Relaxed surfaces of CsSc3Sb2Te2 (R-3m)

Miller indices refer to the conventional cell with roughly a = 4.2 Å, c = 46.9 Å. A slab's termination, or an adsorbate's site, needn't be the most stable one. Unless it was free, the lattice is the bulk crystal's, which may come from another functional.

A (0001) slab (2 Cs, 4 Sb, 6 Sc and 4 Te atoms), relaxed in r2SCAN+rVV10:
16
Lattice="4.2083 0 0 0 7.2889 0 0 0 32.008" pbc="T T F"
Cs 0 0.036 8.488
Te 2.104 1.258 11.038
Te 0 4.813 10.98
Sc 2.104 6.054 12.597
Sc 0 2.448 12.658
Sb 2.104 3.651 14.343
Sb 0 7.282 14.325
Sc 2.104 1.215 16.004
Sc 0 4.859 16.004
Sb 0 2.437 17.683
Sb 2.104 6.068 17.665
Sc 2.104 3.664 19.411
Sc 0 7.271 19.35
Te 2.104 1.171 20.97
Te 0 4.905 21.028
Cs 0 2.394 23.52

A (0001) slab with Sb2Sc3Te2 beyond the crystal's formula (1 Cs, 4 Sb, 6 Sc and 4 Te atoms), relaxed in r2SCAN+rVV10:
15
Lattice="4.2083 0 0 -2.1041 3.6445 0 0 0 41.9935" pbc="T T F"
Te 0 0 8.247
Sc 2.104 1.215 9.748
Sb 0 2.43 11.551
Sc 0 0 13.171
Sb 2.104 1.215 14.854
Sc 0 2.43 16.548
Te 0 0 18.17
Cs 2.104 1.215 20.997
Te 0 2.43 23.824
Sc 0 0 25.445
Sb 2.104 1.215 27.139
Sc 0 2.43 28.823
Sb 0 0 30.442
Sc 2.104 1.215 32.245
Te 0 2.43 33.746

A (0001) slab with CsSb4ScTe2 beyond the crystal's formula (4 Cs, 10 Sb, 10 Sc and 8 Te atoms), relaxed in r2SCAN+rVV10:
32
Lattice="4.2083 0 0 0 7.2889 0 0 0 50.9792" pbc="T T F"
Sb 0 7.211 10.145
Sb 0 2.453 11.398
Sb 2.104 5.995 11.666
Sc 2.104 3.425 13.154
Sc 0 0.223 13.348
Te 0 4.864 14.622
Te 2.104 1.243 15.049
Cs 2.104 5.975 17.628
Cs 0 2.521 17.754
Te 2.104 3.655 20.533
Te 0 7.279 20.461
Sc 2.104 1.202 22.113
Sc 0 4.873 22.14
Sb 0 2.423 23.809
Sb 2.104 6.081 23.828
Sc 0 0.008 25.495
Sc 2.104 3.637 25.485
Sb 2.104 1.222 27.171
Sb 0 4.852 27.152
Sc 2.104 6.06 28.839
Sc 0 2.442 28.866
Te 0 7.278 30.446
Te 2.104 3.655 30.518
Cs 2.104 1.124 33.225
Cs 0 4.959 33.351
Te 0 2.401 35.93
Te 2.104 6.069 36.358
Sc 2.104 3.421 37.631
Sc 0 0.219 37.826
Sb 0 4.939 39.313
Sb 2.104 1.192 39.581
Sb 2.104 3.722 40.835
